Relaxed crystal structures

Pt5GeSb (P4/mmm), relaxed in r2SCAN:
{"group": "P4/mmm", "cell": {"a": 3.993, "c": 7.278}, "sites": [["Pt", "1a", 0, 0, 0], ["Pt", "4i", 0, 0.5, 0.2894], ["Ge", "1b", 0, 0, 0.5], ["Sb", "1c", 0.5, 0.5, 0]]}

Pd5PbAs (P4/mmm), relaxed in r2SCAN:
{"group": "P4/mmm", "cell": {"a": 4.047, "c": 7.168}, "sites": [["Pd", "1a", 0, 0, 0], ["Pd", "4i", 0, 0.5, 0.2946], ["As", "1b", 0, 0, 0.5], ["Pb", "1c", 0.5, 0.5, 0]]}

Pd5PbBi (I4/mmm), relaxed in r2SCAN:
{"group": "I4/mmm", "cell": {"a": 4.079, "c": 30.008}, "sites": [["Pd", "4c", 0, 0.5, 0], ["Pd", "4e", 0, 0, 0.4327], ["Pd", "8g", 0, 0.5, 0.1348], ["Pd", "4e", 0, 0, 0.3006], ["Pb", "4e", 0, 0, 0.0677], ["Bi", "4e", 0, 0, 0.2064]]}

Pt5PbBi (I4/mmm), relaxed in LDA:
{"group": "I4/mmm", "cell": {"a": 3.966, "c": 31.046}, "sites": [["Pt", "4c", 0, 0.5, 0], ["Pt", "4e", 0, 0, 0.4341], ["Pt", "8g", 0, 0.5, 0.133], ["Pt", "4e", 0, 0, 0.3062], ["Pb", "4e", 0, 0, 0.0675], ["Bi", "4e", 0, 0, 0.2142]]}

Pt5SnBi (I4/mmm), relaxed in r2SCAN:
{"group": "I4/mmm", "cell": {"a": 3.991, "c": 31.02}, "sites": [["Pt", "4c", 0, 0.5, 0], ["Pt", "4e", 0, 0, 0.4351], ["Pt", "8g", 0, 0.5, 0.1299], ["Pt", "4e", 0, 0, 0.3071], ["Sn", "4e", 0, 0, 0.0665], ["Bi", "4e", 0, 0, 0.2138]]}

Ni5GeBi (I4/mmm), relaxed in LDA:
{"group": "I4/mmm", "cell": {"a": 3.6, "c": 26.787}, "sites": [["Ni", "4c", 0, 0.5, 0], ["Ni", "4e", 0, 0, 0.4377], ["Ni", "8g", 0, 0.5, 0.124], ["Ni", "4e", 0, 0, 0.3147], ["Ge", "4e", 0, 0, 0.0633], ["Bi", "4e", 0, 0, 0.2061]]}

Ni5SiBi (I4/mmm), relaxed in r2SCAN:
{"group": "I4/mmm", "cell": {"a": 3.612, "c": 27.092}, "sites": [["Ni", "4c", 0, 0.5, 0], ["Ni", "4e", 0, 0, 0.4398], ["Ni", "8g", 0, 0.5, 0.1197], ["Ni", "4e", 0, 0, 0.3178], ["Si", "4e", 0, 0, 0.0615], ["Bi", "4e", 0, 0, 0.2048]]}

Pd5PbSb (I4/mmm), relaxed in LDA:
{"group": "I4/mmm", "cell": {"a": 3.979, "c": 29.082}, "sites": [["Pd", "4c", 0, 0.5, 0], ["Pd", "4e", 0, 0, 0.4309], ["Pd", "8g", 0, 0.5, 0.1389], ["Pd", "4e", 0, 0, 0.2945], ["Pb", "4e", 0, 0, 0.069], ["Sb", "4e", 0, 0, 0.2046]]}

Pd5PbBi (Cm), relaxed in LDA:
{"group": "Cm", "cell": {"a": 8.743, "b": 4.047, "c": 6.676, "beta": 98.7}, "sites": [["Pd", "2a", 0, 0, 0], ["Pd", "2a", 0.7154, 0, 0.1451], ["Pd", "2a", 0.2874, 0, 0.8545], ["Pd", "2a", 0.1407, 0, 0.4136], ["Pd", "2a", 0.8584, 0, 0.5769], ["Pb", "2a", 0.4212, 0, 0.2663], ["Bi", "2a", 0.5814, 0, 0.7322]]}

Ni5SnBi (Cmcm), relaxed in r2SCAN:
{"group": "Cmcm", "cell": {"a": 3.634, "b": 31.45, "c": 3.652}, "sites": [["Ni", "4c", 0, 0.5256, 0.25], ["Ni", "4c", 0, 0.9737, 0.25], ["Ni", "4c", 0, 0.4149, 0.25], ["Ni", "4c", 0, 0.6451, 0.25], ["Ni", "4c", 0, 0.8548, 0.25], ["Sn", "4c", 0, 0.0855, 0.25], ["Bi", "4c", 0, 0.2061, 0.25]]}

Ni5SiBi (Cmcm), relaxed in LDA:
{"group": "Cmcm", "cell": {"a": 3.457, "b": 30.418, "c": 3.473}, "sites": [["Ni", "4c", 0, 0.528, 0.25], ["Ni", "4c", 0, 0.9718, 0.25], ["Ni", "4c", 0, 0.4177, 0.25], ["Ni", "4c", 0, 0.6371, 0.25], ["Ni", "4c", 0, 0.863, 0.25], ["Si", "4c", 0, 0.0832, 0.25], ["Bi", "4c", 0, 0.2985, 0.25]]}

Ni5GeSb (Cmcm), relaxed in r2SCAN:
{"group": "Cmcm", "cell": {"a": 3.533, "b": 30.628, "c": 3.561}, "sites": [["Ni", "4c", 0, 0.5275, 0.25], ["Ni", "4c", 0, 0.9718, 0.25], ["Ni", "4c", 0, 0.4161, 0.25], ["Ni", "4c", 0, 0.6416, 0.25], ["Ni", "4c", 0, 0.8587, 0.25], ["Ge", "4c", 0, 0.0853, 0.25], ["Sb", "4c", 0, 0.2999, 0.25]]}
